Relaxed crystal structures

CuSeO3 (Pbca), relaxed in r2SCAN+U:
{"group": "Pbca", "cell": {"a": 7.053, "b": 5.962, "c": 12.259}, "sites": [["Se", "8c", 0.0512, 0.1098, 0.1455], ["Cu", "8c", 0.078, 0.1501, 0.4071], ["O", "8c", 0.0415, 0.1452, 0.5692], ["O", "8c", 0.3561, 0.9727, 0.4085], ["O", "8c", 0.9592, 0.2034, 0.2643]]}
